Tetragonal Sr2GaO3H from first principles

This crystal was built from Sr2AlO3H (I4mm; itself a constructed crystal) by replacing Al by Ga.

Structure relaxed by r2SCAN in our DFT code. Also run on that structure: the hybrid HSE06 (our DFT code). Relaxed separately: PBEsol (our DFT code).

Computing times, on virtual CPUs of a shared AMD EPYC server
Method | k-points | One run
r2SCAN (our DFT code) | 7×7×7 | 38 s on 1 CPU
PBEsol (our DFT code) | 7×7×7 | 26 s on 1 CPU
r2SCAN+D3(BJ) (our DFT code) | 7×7×7 | 92 s on 1 CPU
TASK (VASP) | 7×7×7 | not given
DD-r2SCANH (VASP) | 4×4×4 | not given
HSE06 (our DFT code) | 4×4×4 | 52 s on 1 CPU
RPA@r2SCAN (VASP) | n/a | not given
HSE06+BSE (VASP) | 6×6×6 | not given
One run is the wall time to compute the 7-atom cell from scratch, at fixed geometry with those k-points, plus any analysis of its bands, orbitals and charges, which differs between methods. One run of DD-r2SCANH (VASP) leaves out the run for its permittivity. The time of a method with +BSE in its name includes its semilocal bands and screening, but not the run whose gap it borrows. The RPA's time for a cell covers about twenty starts of its program, on the primitive cell and several k-meshes, which count as one run.

data_Sr2GaO3H
_symmetry_space_group_name_H-M 'I4mm'
_symmetry_Int_Tables_number 107
_cell_length_a 3.85
_cell_length_b 3.85
_cell_length_c 12.881
_cell_angle_alpha 90
_cell_angle_beta 90
_cell_angle_gamma 90
loop_
_atom_site_label
_atom_site_fract_x
_atom_site_fract_y
_atom_site_fract_z
H1 0 0 0.1904
O1 0 0 0.5287
O2 0 0.5 0.3558
Ga1 0 0 0.3797
Sr1 0 0 0.9987
Sr2 0 0 0.7258

Ga has 1 H at 2.44 and 5 O at 1.92 to 1.95 Å.

At 0 K, r2SCAN finds no imaginary vibration at the zone centre. The RPA's numerical error is about 5 meV per atom in a crystal with a clear gap and 15 in one without, or at times three times that, so it doesn't resolve smaller differences. In RPA@r2SCAN (VASP), at the r2SCAN geometry, this crystal's formation energy from the elements is −2.274 eV/atom.

Property | Method and value
Band gap (eV) | r2SCAN gives 3.42, HSE06 gives 4.47, PBEsol gives 2.85
Formation energy (eV/atom) | r2SCAN gives −2.243, PBEsol gives −2.101
Volume per atom (Å³) | r2SCAN gives 13.64, PBEsol gives 13.44
Mean static permittivity | r2SCAN gives 13.7, PBEsol gives 15.4
Bulk modulus (GPa) | PBEsol gives 101
Harmonic-mean electron mass (m_e) | r2SCAN gives 0.452, PBEsol gives 0.459

In r2SCAN the gap is indirect; the valence edge is mainly O p. The hybrid DD-r2SCANH in the program VASP disagrees on the band gap, giving 5.78 eV. Excitons were added by the Bethe-Salpeter equation (HSE06+BSE, in VASP), on PBEsol bands moved rigidly to the gap of HSE06. The equation's k-mesh and limited bands can put its refractive index 5% off, or 10% near the absorption edge. HSE06's gap is often 1 to 3 eV too narrow in a wide-gap crystal, and about 1 eV in a thin film, which puts the excitons too low by as much, and an index up to 15% too high. In HSE06+BSE, the mean refractive index at 589 nm is 2.10. The cohesive energies that follow leave out zero-point motion and spin-orbit coupling. Auxiliary-field quantum Monte Carlo (AFQMC, in our DFT code with VASP) gives a cohesive energy of 4.64 ± 0.11 eV/atom at the r2SCAN geometry, while PBEsol gives 4.83, r2SCAN gives 4.69, Hartree-Fock gives 3.02 and the RPA on Hartree-Fock's orbitals gives 4.35.